Relaxed structures from a DFT study of an adlayer of NH2 on Hf/N-terminated HfN(100)

They can include metastable forms and reference structures, such as a clean host or a free molecule. Learned potentials proposed many of the starting structures, and made any amorphous part.

A slab (H2Hf40N41), relaxed in rev-vdW-DF2 with the first 40 atoms held:
83
Lattice="10.1277 0 0 0 10.1277 0 0 0 22.5" pbc="T T F"
N 0.01 0 6
Hf 5.074 0 6
N 3.048 1.013 6
Hf 8.112 1.013 6
Hf 1.023 2.026 6
N 6.087 2.026 6
Hf 4.061 3.038 6
N 9.125 3.038 6
N 2.035 4.051 6
Hf 7.099 4.051 6
Hf 0.01 5.064 6
N 5.074 5.064 6
Hf 3.048 6.077 6
N 8.112 6.077 6
N 1.023 7.089 6
Hf 6.087 7.089 6
N 4.061 8.102 6
Hf 9.125 8.102 6
Hf 2.035 9.115 6
N 7.099 9.115 6
Hf 0.01 0 8.265
N 5.074 0 8.265
Hf 3.048 1.013 8.265
N 8.112 1.013 8.265
N 1.023 2.026 8.265
Hf 6.087 2.026 8.265
N 4.061 3.038 8.265
Hf 9.125 3.038 8.265
Hf 2.035 4.051 8.265
N 7.099 4.051 8.265
N 0.01 5.064 8.265
Hf 5.074 5.064 8.265
N 3.048 6.077 8.265
Hf 8.112 6.077 8.265
Hf 1.023 7.089 8.265
N 6.087 7.089 8.265
Hf 4.061 8.102 8.265
N 9.125 8.102 8.265
N 2.035 9.115 8.265
Hf 7.099 9.115 8.265
Hf 5.074 0 10.529
Hf 8.136 1.001 10.52
Hf 1.008 1.999 10.534
Hf 4.055 3.041 10.527
Hf 7.098 4.05 10.53
Hf 0.01 5.064 10.531
N 5.074 5.064 10.546
Hf 3.049 6.078 10.53
Hf 6.093 7.087 10.527
Hf 9.14 8.128 10.534
Hf 2.012 9.127 10.52
N 0.01 0 10.585
N 3.046 1.011 10.557
N 6.094 2.022 10.559
N 9.124 3.036 10.557
N 2.029 4.042 10.558
N 8.118 6.085 10.558
N 1.024 7.091 10.557
N 4.053 8.106 10.559
N 7.102 9.116 10.557
Hf 3.059 1.013 12.709
Hf 6.079 2.031 12.706
Hf 9.119 3.049 12.709
Hf 2.039 4.054 12.71
Hf 5.074 5.064 12.71
Hf 8.109 6.073 12.71
Hf 1.029 7.079 12.709
Hf 4.069 8.096 12.706
Hf 7.089 9.115 12.708
N 8.099 1.021 12.783
N 1.024 2.023 12.84
N 9.124 8.104 12.84
N 2.049 9.106 12.783
N 5.074 0 12.852
N 4.057 3.039 12.855
N 7.099 4.047 12.855
N 0.01 5.064 12.855
N 3.049 6.08 12.855
N 6.09 7.088 12.855
Hf 0.01 0 13.022
N 0.011 0.002 15.1
H 0.378 0.742 15.699
H 9.772 9.391 15.702

A slab (H8Hf40N44), relaxed in rev-vdW-DF2 with the first 40 atoms held:
92
Lattice="10.1277 0 0 0 10.1277 0 0 0 22.5" pbc="T T F"
N 0.01 0 6
Hf 5.074 0 6
N 3.048 1.013 6
Hf 8.112 1.013 6
Hf 1.023 2.026 6
N 6.087 2.026 6
Hf 4.061 3.038 6
N 9.125 3.038 6
N 2.035 4.051 6
Hf 7.099 4.051 6
Hf 0.01 5.064 6
N 5.074 5.064 6
Hf 3.048 6.077 6
N 8.112 6.077 6
N 1.023 7.089 6
Hf 6.087 7.089 6
N 4.061 8.102 6
Hf 9.125 8.102 6
Hf 2.035 9.115 6
N 7.099 9.115 6
Hf 0.01 0 8.265
N 5.074 0 8.265
Hf 3.048 1.013 8.265
N 8.112 1.013 8.265
N 1.023 2.026 8.265
Hf 6.087 2.026 8.265
N 4.061 3.038 8.265
Hf 9.125 3.038 8.265
Hf 2.035 4.051 8.265
N 7.099 4.051 8.265
N 0.01 5.064 8.265
Hf 5.074 5.064 8.265
N 3.048 6.077 8.265
Hf 8.112 6.077 8.265
Hf 1.023 7.089 8.265
N 6.087 7.089 8.265
Hf 4.061 8.102 8.265
N 9.125 8.102 8.265
N 2.035 9.115 8.265
Hf 7.099 9.115 8.265
Hf 5.05 0.005 10.512
Hf 8.102 0.974 10.518
Hf 1.038 2.035 10.506
Hf 4.032 3.073 10.504
Hf 7.076 4.062 10.489
Hf 0.055 5.058 10.502
Hf 3.07 6.069 10.537
Hf 6.071 7.093 10.492
Hf 9.13 8.098 10.541
Hf 2.043 9.102 10.545
N 0.017 0.002 10.576
N 3.037 1.023 10.626
N 6.072 2.03 10.559
N 9.118 3.032 10.574
N 5.081 5.068 10.572
N 8.121 6.067 10.563
N 1.034 7.077 10.637
N 4.068 8.108 10.625
N 7.083 9.104 10.616
N 2.038 4.057 10.664
N 5.015 0.121 12.725
N 0.936 2.012 12.72
Hf 6.093 2.03 12.678
Hf 9.097 3.009 12.688
N 4.109 3.082 12.67
N 10.08 5.011 12.71
N 3.15 6.098 12.748
Hf 8.119 6.069 12.684
N 6.127 7.012 12.654
Hf 10.103 10.089 12.726
N 7.107 4.046 12.805
N 8.088 0.99 12.862
Hf 3.006 1.094 12.881
Hf 1.059 7.032 12.891
N 9.12 8.069 12.885
Hf 4.134 8.158 12.868
N 2.05 9.119 12.887
Hf 7.045 9.096 12.864
Hf 5.101 5.066 12.976
Hf 2.019 4.051 13.072
N 5.607 8.577 14.634
N 2.607 2.46 14.691
N 1.478 5.663 14.704
N 5.185 5.023 15.073
H 3.412 2.791 15.237
H 5.834 7.736 15.178
H 0.687 5.403 15.305
H 2.254 5.916 15.326
H 5.358 9.326 15.29
H 1.862 2.215 15.353
H 5.958 4.617 15.604
H 4.501 5.373 15.747

A slab (H8Hf40N44), relaxed in rev-vdW-DF2 with the first 40 atoms held:
92
Lattice="10.1277 0 0 0 10.1277 0 0 0 22.5" pbc="T T F"
N 0.01 0 6
Hf 5.074 0 6
N 3.048 1.013 6
Hf 8.112 1.013 6
Hf 1.023 2.026 6
N 6.087 2.026 6
Hf 4.061 3.038 6
N 9.125 3.038 6
N 2.035 4.051 6
Hf 7.099 4.051 6
Hf 0.01 5.064 6
N 5.074 5.064 6
Hf 3.048 6.077 6
N 8.112 6.077 6
N 1.023 7.089 6
Hf 6.087 7.089 6
N 4.061 8.102 6
Hf 9.125 8.102 6
Hf 2.035 9.115 6
N 7.099 9.115 6
Hf 0.01 0 8.265
N 5.074 0 8.265
Hf 3.048 1.013 8.265
N 8.112 1.013 8.265
N 1.023 2.026 8.265
Hf 6.087 2.026 8.265
N 4.061 3.038 8.265
Hf 9.125 3.038 8.265
Hf 2.035 4.051 8.265
N 7.099 4.051 8.265
N 0.01 5.064 8.265
Hf 5.074 5.064 8.265
N 3.048 6.077 8.265
Hf 8.112 6.077 8.265
Hf 1.023 7.089 8.265
N 6.087 7.089 8.265
Hf 4.061 8.102 8.265
N 9.125 8.102 8.265
N 2.035 9.115 8.265
Hf 7.099 9.115 8.265
Hf 5.058 0.002 10.502
Hf 8.12 0.979 10.522
Hf 1.022 2.007 10.512
Hf 4.052 3.073 10.493
Hf 7.087 4.057 10.495
Hf 0.047 5.065 10.537
Hf 3.058 6.081 10.549
Hf 6.067 7.081 10.493
Hf 9.121 8.11 10.511
Hf 2.047 9.117 10.529
N 3.045 1.033 10.618
N 6.084 2.024 10.554
N 9.123 3.033 10.571
N 2.044 4.045 10.626
N 5.075 5.072 10.572
N 8.119 6.071 10.562
N 1.022 7.099 10.65
N 4.069 8.104 10.625
N 7.082 9.107 10.615
N 0.018 10.109 10.621
N 4.153 3.072 12.648
N 5.035 0.121 12.711
N 0.923 1.958 12.72
Hf 6.108 2.041 12.67
Hf 9.125 3.02 12.702
Hf 8.119 6.047 12.68
N 6.119 7.002 12.652
N 9.004 8.064 12.711
N 2.156 9.176 12.738
N 7.111 4.042 12.827
N 8.103 0.974 12.87
Hf 3.028 1.101 12.864
Hf 2.036 4.01 12.867
N 0.028 5.061 12.888
N 3.047 6.095 12.878
Hf 1.021 7.128 12.893
Hf 4.126 8.155 12.862
Hf 7.03 9.086 12.857
Hf 10.126 10.05 12.871
Hf 5.092 5.058 12.979
N 2.586 2.554 14.628
N 0.505 8.597 14.649
N 5.604 8.58 14.631
N 5.116 5.046 15.075
H 3.386 2.901 15.172
H 5.811 7.735 15.177
H 1.836 2.309 15.283
H 9.85 8.328 15.256
H 1.286 8.866 15.257
H 5.358 9.331 15.285
H 5.86 4.68 15.671
H 4.378 5.41 15.681

A slab (H8Hf40N44), relaxed in rev-vdW-DF2 with the first 40 atoms held:
92
Lattice="10.1277 0 0 0 10.1277 0 0 0 22.5" pbc="T T F"
N 0.01 0 6
Hf 5.074 0 6
N 3.048 1.013 6
Hf 8.112 1.013 6
Hf 1.023 2.026 6
N 6.087 2.026 6
Hf 4.061 3.038 6
N 9.125 3.038 6
N 2.035 4.051 6
Hf 7.099 4.051 6
Hf 0.01 5.064 6
N 5.074 5.064 6
Hf 3.048 6.077 6
N 8.112 6.077 6
N 1.023 7.089 6
Hf 6.087 7.089 6
N 4.061 8.102 6
Hf 9.125 8.102 6
Hf 2.035 9.115 6
N 7.099 9.115 6
Hf 0.01 0 8.265
N 5.074 0 8.265
Hf 3.048 1.013 8.265
N 8.112 1.013 8.265
N 1.023 2.026 8.265
Hf 6.087 2.026 8.265
N 4.061 3.038 8.265
Hf 9.125 3.038 8.265
Hf 2.035 4.051 8.265
N 7.099 4.051 8.265
N 0.01 5.064 8.265
Hf 5.074 5.064 8.265
N 3.048 6.077 8.265
Hf 8.112 6.077 8.265
Hf 1.023 7.089 8.265
N 6.087 7.089 8.265
Hf 4.061 8.102 8.265
N 9.125 8.102 8.265
N 2.035 9.115 8.265
Hf 7.099 9.115 8.265
Hf 8.105 0.971 10.495
Hf 1.022 2.001 10.511
Hf 4.042 3.062 10.492
Hf 7.074 4.075 10.49
Hf 0.045 5.05 10.521
Hf 3.088 6.071 10.54
Hf 6.083 7.109 10.515
Hf 9.107 8.116 10.506
Hf 2.041 9.128 10.544
Hf 5.064 10.114 10.523
N 3.045 1.026 10.632
N 6.082 2.029 10.565
N 9.112 3.025 10.566
N 2.042 4.043 10.61
N 5.082 5.073 10.578
N 8.123 6.078 10.562
N 1.033 7.089 10.594
N 4.066 8.103 10.629
N 0.001 10.114 10.614
N 7.091 9.116 10.66
N 5.052 0.103 12.742
N 8.058 1.062 12.704
N 0.906 1.967 12.727
Hf 6.082 2.054 12.674
N 4.14 3.07 12.655
Hf 9.122 3.05 12.683
Hf 8.139 6.046 12.683
N 6.143 7.047 12.683
Hf 1.052 7.058 12.729
N 9.129 8.02 12.722
N 7.107 4.049 12.821
Hf 2.992 1.084 12.881
Hf 2.045 3.989 12.855
N 0.033 5.047 12.869
N 3.07 6.082 12.866
Hf 4.119 8.159 12.888
N 2.033 9.129 12.892
Hf 10.053 10.091 12.871
Hf 5.091 5.071 12.983
Hf 7.093 9.101 13.093
N 2.581 2.55 14.638
N 5.5 8.539 14.697
N 8.706 9.654 14.71
N 5.135 5.034 15.076
H 3.388 2.891 15.175
H 5.716 7.686 15.229
H 8.442 0.311 15.317
H 1.833 2.313 15.3
H 8.966 8.877 15.327
H 5.255 9.277 15.366
H 5.881 4.651 15.658
H 4.402 5.388 15.694

A slab (H8Hf40N44), relaxed in rev-vdW-DF2 with the first 40 atoms held:
92
Lattice="10.1277 0 0 0 10.1277 0 0 0 22.5" pbc="T T F"
N 0.01 0 6
Hf 5.074 0 6
N 3.048 1.013 6
Hf 8.112 1.013 6
Hf 1.023 2.026 6
N 6.087 2.026 6
Hf 4.061 3.038 6
N 9.125 3.038 6
N 2.035 4.051 6
Hf 7.099 4.051 6
Hf 0.01 5.064 6
N 5.074 5.064 6
Hf 3.048 6.077 6
N 8.112 6.077 6
N 1.023 7.089 6
Hf 6.087 7.089 6
N 4.061 8.102 6
Hf 9.125 8.102 6
Hf 2.035 9.115 6
N 7.099 9.115 6
Hf 0.01 0 8.265
N 5.074 0 8.265
Hf 3.048 1.013 8.265
N 8.112 1.013 8.265
N 1.023 2.026 8.265
Hf 6.087 2.026 8.265
N 4.061 3.038 8.265
Hf 9.125 3.038 8.265
Hf 2.035 4.051 8.265
N 7.099 4.051 8.265
N 0.01 5.064 8.265
Hf 5.074 5.064 8.265
N 3.048 6.077 8.265
Hf 8.112 6.077 8.265
Hf 1.023 7.089 8.265
N 6.087 7.089 8.265
Hf 4.061 8.102 8.265
N 9.125 8.102 8.265
N 2.035 9.115 8.265
Hf 7.099 9.115 8.265
Hf 5.056 0.015 10.529
Hf 8.126 1.028 10.506
Hf 1.023 2.051 10.514
Hf 4.04 3.069 10.508
Hf 7.093 4.054 10.503
Hf 0.026 5.026 10.519
Hf 3.055 6.049 10.524
Hf 6.075 7.079 10.5
Hf 9.143 8.087 10.535
Hf 2.035 9.114 10.539
N 0.015 0.005 10.566
N 3.039 1.025 10.633
N 6.082 2.035 10.561
N 9.116 3.033 10.58
N 5.081 5.071 10.58
N 8.117 6.066 10.561
N 1.033 7.071 10.633
N 4.058 8.098 10.569
N 7.099 9.116 10.564
N 2.034 4.053 10.662
N 0.95 2.013 12.683
Hf 6.083 2.016 12.687
N 4.117 3.075 12.675
N 7.087 4.057 12.747
N 10.069 5.009 12.72
N 3.145 6.081 12.728
Hf 8.107 6.093 12.688
Hf 4.079 8.137 12.707
Hf 7.104 9.117 12.696
Hf 10.123 10.096 12.709
N 8.103 1.009 12.823
N 6.098 7.107 12.779
N 5.058 0.026 12.87
Hf 3.02 1.084 12.891
Hf 1.042 7.032 12.881
N 9.137 8.079 12.878
N 2.036 9.118 12.867
Hf 9.103 3.019 12.99
Hf 5.099 5.071 12.998
Hf 2.034 4.049 13.06
N 2.574 2.452 14.676
N 1.494 5.679 14.692
N 9.111 2.973 15.084
N 5.213 4.926 15.078
H 1.773 2.231 15.28
H 3.354 2.76 15.268
H 0.711 5.433 15.306
H 2.277 5.945 15.3
H 8.616 2.276 15.644
H 6.059 4.607 15.556
H 9.577 3.61 15.731
H 4.539 5.206 15.791

A slab (H12Hf40N46), relaxed in rev-vdW-DF2 with the first 40 atoms held:
98
Lattice="10.1277 0 0 0 10.1277 0 0 0 22.5" pbc="T T F"
N 0.01 0 6
Hf 5.074 0 6
N 3.048 1.013 6
Hf 8.112 1.013 6
Hf 1.023 2.026 6
N 6.087 2.026 6
Hf 4.061 3.038 6
N 9.125 3.038 6
N 2.035 4.051 6
Hf 7.099 4.051 6
Hf 0.01 5.064 6
N 5.074 5.064 6
Hf 3.048 6.077 6
N 8.112 6.077 6
N 1.023 7.089 6
Hf 6.087 7.089 6
N 4.061 8.102 6
Hf 9.125 8.102 6
Hf 2.035 9.115 6
N 7.099 9.115 6
Hf 0.01 0 8.265
N 5.074 0 8.265
Hf 3.048 1.013 8.265
N 8.112 1.013 8.265
N 1.023 2.026 8.265
Hf 6.087 2.026 8.265
N 4.061 3.038 8.265
Hf 9.125 3.038 8.265
Hf 2.035 4.051 8.265
N 7.099 4.051 8.265
N 0.01 5.064 8.265
Hf 5.074 5.064 8.265
N 3.048 6.077 8.265
Hf 8.112 6.077 8.265
Hf 1.023 7.089 8.265
N 6.087 7.089 8.265
Hf 4.061 8.102 8.265
N 9.125 8.102 8.265
N 2.035 9.115 8.265
Hf 7.099 9.115 8.265
Hf 8.128 1.024 10.491
Hf 1.019 1.981 10.525
Hf 4.088 3.027 10.527
Hf 7.095 4.088 10.515
Hf 10.11 5.058 10.502
Hf 3.062 6.115 10.496
Hf 6.054 7.091 10.505
Hf 9.149 8.09 10.497
Hf 2.058 9.107 10.514
Hf 5.047 10.111 10.521
N 3.051 1.006 10.62
N 6.103 2.035 10.642
N 9.12 3.036 10.621
N 2.034 4.041 10.607
N 5.06 5.07 10.613
N 8.114 6.088 10.592
N 1.023 7.078 10.59
N 4.058 8.104 10.586
N 7.103 9.115 10.576
N 0.012 10.114 10.591
N 8.131 0.916 12.656
Hf 2.018 4.002 12.71
N 7.045 4.178 12.724
N 3.021 6.036 12.674
N 6.079 7.155 12.686
N 2.025 9.114 12.666
Hf 7.087 9.103 12.676
N 5.15 10.123 12.743
Hf 9.078 3.017 12.848
N 0.019 5.04 12.8
Hf 1.018 7.055 12.824
N 9.131 8.09 12.793
Hf 3.111 0.962 12.879
N 1.025 1.999 12.864
Hf 6.168 2.083 12.872
N 4.085 3.033 12.876
Hf 5.041 5.147 12.867
Hf 8.117 6.078 12.979
Hf 0.009 10.124 12.974
Hf 3.89 8.051 13.424
N 7.629 2.489 14.624
N 4.784 6.404 14.792
N 2.032 7.429 14.752
N 3.57 9.918 14.8
N 8.087 6.203 15.074
H 5.729 6.612 15.147
N 10.104 10.075 15.078
H 7.968 1.681 15.161
H 4.411 0.112 15.29
H 7.41 3.244 15.283
H 1.609 8.205 15.274
H 2.2 6.659 15.405
H 2.829 9.814 15.5
H 4.221 6.093 15.59
H 8.657 6.871 15.597
H 0.294 0.703 15.688
H 7.772 5.493 15.738
H 9.613 9.392 15.657

A slab (H12Hf40N46), relaxed in rev-vdW-DF2 with the first 40 atoms held:
98
Lattice="10.1277 0 0 0 10.1277 0 0 0 22.5" pbc="T T F"
N 0.01 0 6
Hf 5.074 0 6
N 3.048 1.013 6
Hf 8.112 1.013 6
Hf 1.023 2.026 6
N 6.087 2.026 6
Hf 4.061 3.038 6
N 9.125 3.038 6
N 2.035 4.051 6
Hf 7.099 4.051 6
Hf 0.01 5.064 6
N 5.074 5.064 6
Hf 3.048 6.077 6
N 8.112 6.077 6
N 1.023 7.089 6
Hf 6.087 7.089 6
N 4.061 8.102 6
Hf 9.125 8.102 6
Hf 2.035 9.115 6
N 7.099 9.115 6
Hf 0.01 0 8.265
N 5.074 0 8.265
Hf 3.048 1.013 8.265
N 8.112 1.013 8.265
N 1.023 2.026 8.265
Hf 6.087 2.026 8.265
N 4.061 3.038 8.265
Hf 9.125 3.038 8.265
Hf 2.035 4.051 8.265
N 7.099 4.051 8.265
N 0.01 5.064 8.265
Hf 5.074 5.064 8.265
N 3.048 6.077 8.265
Hf 8.112 6.077 8.265
Hf 1.023 7.089 8.265
N 6.087 7.089 8.265
Hf 4.061 8.102 8.265
N 9.125 8.102 8.265
N 2.035 9.115 8.265
Hf 7.099 9.115 8.265
Hf 5.092 0.02 10.492
Hf 8.125 0.988 10.513
Hf 0.999 2.033 10.532
Hf 4.062 3.083 10.51
Hf 7.096 4.065 10.493
Hf 0.002 5.07 10.521
Hf 3.042 6.101 10.52
Hf 6.089 7.054 10.489
Hf 9.132 8.07 10.512
Hf 2.039 9.09 10.511
N 3.047 1.025 10.597
N 6.095 2.04 10.617
N 9.103 3.028 10.64
N 2.037 4.069 10.646
N 5.062 5.068 10.574
N 8.115 6.07 10.562
N 4.087 8.12 10.624
N 7.092 9.095 10.615
N 0.024 10.108 10.635
N 1.016 7.087 10.676
N 7.064 4.127 12.646
N 5.061 0.128 12.694
N 8.149 0.865 12.726
Hf 3.055 1.06 12.703
N 10.053 5.03 12.7
N 3.111 6.164 12.694
N 6.104 6.997 12.656
N 9.055 8.05 12.694
N 2.148 9.127 12.736
Hf 6.142 2.046 12.848
N 4.058 3.057 12.826
Hf 4.146 8.151 12.85
Hf 7.052 9.09 12.838
N 1 2.026 12.897
Hf 9.06 2.981 12.872
Hf 1.974 4.109 12.885
Hf 0.028 10.045 12.873
Hf 5.063 5.069 12.957
Hf 8.101 6.054 12.966
Hf 1.067 7.095 13.071
N 7.566 2.527 14.612
N 5.617 8.616 14.613
N 1.563 5.485 14.676
N 0.465 8.693 14.689
N 4.99 5.04 15.058
N 8.095 6.075 15.052
H 7.822 1.765 15.249
H 7.313 3.349 15.172
H 5.977 7.841 15.183
H 5.384 9.393 15.24
H 0.783 5.234 15.295
H 2.39 5.676 15.255
H 9.787 8.414 15.262
H 1.221 8.954 15.332
H 4.677 4.23 15.597
H 7.306 5.659 15.558
H 5.035 5.837 15.696
H 8.815 6.343 15.723

A slab (H12Hf40N46), relaxed in rev-vdW-DF2 with the first 40 atoms held:
98
Lattice="10.1277 0 0 0 10.1277 0 0 0 22.5" pbc="T T F"
N 0.01 0 6
Hf 5.074 0 6
N 3.048 1.013 6
Hf 8.112 1.013 6
Hf 1.023 2.026 6
N 6.087 2.026 6
Hf 4.061 3.038 6
N 9.125 3.038 6
N 2.035 4.051 6
Hf 7.099 4.051 6
Hf 0.01 5.064 6
N 5.074 5.064 6
Hf 3.048 6.077 6
N 8.112 6.077 6
N 1.023 7.089 6
Hf 6.087 7.089 6
N 4.061 8.102 6
Hf 9.125 8.102 6
Hf 2.035 9.115 6
N 7.099 9.115 6
Hf 0.01 0 8.265
N 5.074 0 8.265
Hf 3.048 1.013 8.265
N 8.112 1.013 8.265
N 1.023 2.026 8.265
Hf 6.087 2.026 8.265
N 4.061 3.038 8.265
Hf 9.125 3.038 8.265
Hf 2.035 4.051 8.265
N 7.099 4.051 8.265
N 0.01 5.064 8.265
Hf 5.074 5.064 8.265
N 3.048 6.077 8.265
Hf 8.112 6.077 8.265
Hf 1.023 7.089 8.265
N 6.087 7.089 8.265
Hf 4.061 8.102 8.265
N 9.125 8.102 8.265
N 2.035 9.115 8.265
Hf 7.099 9.115 8.265
Hf 5.051 0.004 10.489
Hf 8.121 0.967 10.511
Hf 1.031 2.025 10.509
Hf 4.029 3.08 10.492
Hf 7.091 4.087 10.481
Hf 0.037 5.085 10.521
Hf 3.051 6.082 10.539
Hf 6.098 7.068 10.495
Hf 9.127 8.067 10.521
Hf 2.038 9.106 10.529
N 3.039 1.032 10.621
N 6.084 2.034 10.567
N 9.117 3.035 10.586
N 5.074 5.069 10.578
N 8.122 6.061 10.58
N 4.078 8.107 10.633
N 7.084 9.103 10.627
N 0.016 10.104 10.633
N 2.033 4.06 10.674
N 1.028 7.092 10.689
N 6.12 7.002 12.649
N 5.026 0.123 12.7
N 0.93 1.994 12.729
Hf 6.098 2.027 12.664
Hf 9.1 3.003 12.691
N 4.116 3.078 12.655
N 10.097 5.027 12.704
N 9.048 8.053 12.703
N 7.092 4.036 12.779
N 3.121 6.124 12.76
N 2.148 9.151 12.754
N 8.101 0.976 12.881
Hf 3.026 1.103 12.865
Hf 4.144 8.163 12.864
Hf 7.044 9.095 12.854
Hf 10.121 10.058 12.877
Hf 5.086 5.058 12.955
Hf 8.114 6.059 12.979
Hf 2.012 4.064 13.083
Hf 1.056 7.098 13.081
N 5.595 8.6 14.62
N 2.613 2.44 14.677
N 1.466 5.554 14.745
N 0.459 8.727 14.688
N 5.037 4.989 15.057
N 8.152 6.089 15.065
H 3.402 2.801 15.227
H 5.896 7.789 15.172
H 1.859 2.199 15.331
H 0.624 5.293 15.273
H 9.791 8.451 15.275
H 1.226 8.993 15.315
H 5.358 9.362 15.265
H 2.197 5.772 15.43
H 5.646 4.406 15.637
H 7.318 5.811 15.589
H 4.389 5.47 15.682
H 8.843 6.453 15.721

A slab (H12Hf40N46), relaxed in rev-vdW-DF2 with the first 40 atoms held:
98
Lattice="10.1277 0 0 0 10.1277 0 0 0 22.5" pbc="T T F"
N 0.01 0 6
Hf 5.074 0 6
N 3.048 1.013 6
Hf 8.112 1.013 6
Hf 1.023 2.026 6
N 6.087 2.026 6
Hf 4.061 3.038 6
N 9.125 3.038 6
N 2.035 4.051 6
Hf 7.099 4.051 6
Hf 0.01 5.064 6
N 5.074 5.064 6
Hf 3.048 6.077 6
N 8.112 6.077 6
N 1.023 7.089 6
Hf 6.087 7.089 6
N 4.061 8.102 6
Hf 9.125 8.102 6
Hf 2.035 9.115 6
N 7.099 9.115 6
Hf 0.01 0 8.265
N 5.074 0 8.265
Hf 3.048 1.013 8.265
N 8.112 1.013 8.265
N 1.023 2.026 8.265
Hf 6.087 2.026 8.265
N 4.061 3.038 8.265
Hf 9.125 3.038 8.265
Hf 2.035 4.051 8.265
N 7.099 4.051 8.265
N 0.01 5.064 8.265
Hf 5.074 5.064 8.265
N 3.048 6.077 8.265
Hf 8.112 6.077 8.265
Hf 1.023 7.089 8.265
N 6.087 7.089 8.265
Hf 4.061 8.102 8.265
N 9.125 8.102 8.265
N 2.035 9.115 8.265
Hf 7.099 9.115 8.265
Hf 5.057 0.028 10.505
Hf 8.068 0.99 10.501
Hf 1.044 2.048 10.494
Hf 4.069 3.056 10.512
Hf 7.076 4.067 10.491
Hf 0.027 5.072 10.504
Hf 3.065 6.064 10.519
Hf 6.097 7.075 10.499
Hf 9.118 8.063 10.519
Hf 2.049 9.105 10.527
N 3.035 1.027 10.626
N 6.087 2.037 10.585
N 9.11 3.026 10.581
N 5.077 5.066 10.573
N 8.118 6.065 10.582
N 1.032 7.079 10.641
N 4.074 8.111 10.64
N 7.085 9.104 10.64
N 0.002 10.124 10.606
N 2.046 4.055 10.668
N 6.12 7.005 12.648
N 5.005 0.108 12.678
N 0.932 2.021 12.709
Hf 9.104 3.023 12.677
N 4.112 3.073 12.681
N 10.094 5 12.673
N 3.137 6.112 12.713
Hf 10.117 10.095 12.714
N 8.101 0.992 12.815
N 7.109 4.047 12.755
N 9.131 8.083 12.835
Hf 3.002 1.091 12.87
Hf 1.076 7.033 12.883
Hf 4.126 8.161 12.875
N 2.048 9.117 12.891
Hf 7.04 9.09 12.867
Hf 6.08 2.014 12.974
Hf 5.083 5.074 12.963
Hf 8.123 6.068 12.985
Hf 2.022 4.056 13.095
N 5.576 8.59 14.609
N 2.566 2.447 14.691
N 1.449 5.65 14.685
N 4.938 5.021 15.04
N 6.101 1.91 15.067
N 8.151 6.101 15.061
H 0.604 5.419 15.222
H 5.908 7.796 15.169
H 5.407 9.393 15.225
H 1.801 2.202 15.329
H 3.338 2.812 15.261
H 2.207 5.847 15.347
H 5.37 4.241 15.548
H 6.941 1.792 15.637
H 7.449 5.598 15.609
H 5.294 1.823 15.687
H 4.589 5.708 15.709
H 8.666 6.729 15.679

A slab (H16Hf40N48), relaxed in rev-vdW-DF2 with the first 40 atoms held:
104
Lattice="10.1277 0 0 0 10.1277 0 0 0 22.5" pbc="T T F"
N 0.01 0 6
Hf 5.074 0 6
N 3.048 1.013 6
Hf 8.112 1.013 6
Hf 1.023 2.026 6
N 6.087 2.026 6
Hf 4.061 3.038 6
N 9.125 3.038 6
N 2.035 4.051 6
Hf 7.099 4.051 6
Hf 0.01 5.064 6
N 5.074 5.064 6
Hf 3.048 6.077 6
N 8.112 6.077 6
N 1.023 7.089 6
Hf 6.087 7.089 6
N 4.061 8.102 6
Hf 9.125 8.102 6
Hf 2.035 9.115 6
N 7.099 9.115 6
Hf 0.01 0 8.265
N 5.074 0 8.265
Hf 3.048 1.013 8.265
N 8.112 1.013 8.265
N 1.023 2.026 8.265
Hf 6.087 2.026 8.265
N 4.061 3.038 8.265
Hf 9.125 3.038 8.265
Hf 2.035 4.051 8.265
N 7.099 4.051 8.265
N 0.01 5.064 8.265
Hf 5.074 5.064 8.265
N 3.048 6.077 8.265
Hf 8.112 6.077 8.265
Hf 1.023 7.089 8.265
N 6.087 7.089 8.265
Hf 4.061 8.102 8.265
N 9.125 8.102 8.265
N 2.035 9.115 8.265
Hf 7.099 9.115 8.265
Hf 8.122 1.011 10.503
Hf 1.004 1.995 10.508
Hf 4.054 3.022 10.503
Hf 7.124 4.074 10.501
Hf 10.126 5.062 10.502
Hf 3.05 6.095 10.498
Hf 6.065 7.101 10.493
Hf 9.126 8.106 10.504
Hf 2.077 9.126 10.525
Hf 5.056 10.108 10.514
N 3.051 1.02 10.596
N 6.098 2.038 10.649
N 2.026 4.034 10.643
N 5.066 5.061 10.6
N 8.117 6.09 10.592
N 1.027 7.102 10.633
N 4.062 8.095 10.604
N 7.096 9.113 10.626
N 0.011 10.109 10.596
N 9.121 3.04 10.68
N 6.098 7.086 12.647
N 5.075 0.046 12.685
N 8.117 0.934 12.687
N 1.014 1.942 12.684
N 7.086 4.139 12.712
N 0.003 5.139 12.678
N 3.008 6.011 12.683
N 2.092 9.149 12.706
N 4.067 3.046 12.832
Hf 5.052 5.054 12.822
N 9.119 8.104 12.802
Hf 6.162 2.062 12.87
Hf 1.955 4.01 12.864
Hf 8.124 6.094 12.948
Hf 1.085 7.102 12.864
Hf 7.018 9.101 12.868
Hf 3.086 0.983 12.96
Hf 10.118 10.124 12.956
Hf 9.13 3.039 13.065
Hf 4.108 7.937 13.397
N 7.515 2.468 14.682
N 0.611 3.607 14.674
N 4.77 6.095 14.747
N 2.251 7.614 14.778
N 5.784 8.84 14.77
N 3.172 1.063 15.059
N 8.145 6.125 15.056
N 10.11 10.113 15.051
H 7.851 1.671 15.237
H 5.653 6.261 15.244
H 1.796 8.454 15.161
H 5.449 9.717 15.186
H 0.89 2.838 15.294
H 7.26 3.216 15.337
H 0.299 4.396 15.251
H 4.075 5.781 15.429
H 2.336 6.937 15.543
H 6.111 8.233 15.527
H 0.597 0.572 15.62
H 3.6 1.827 15.586
H 8.612 6.858 15.595
H 2.934 0.32 15.719
H 7.934 5.362 15.7
H 9.479 9.605 15.674
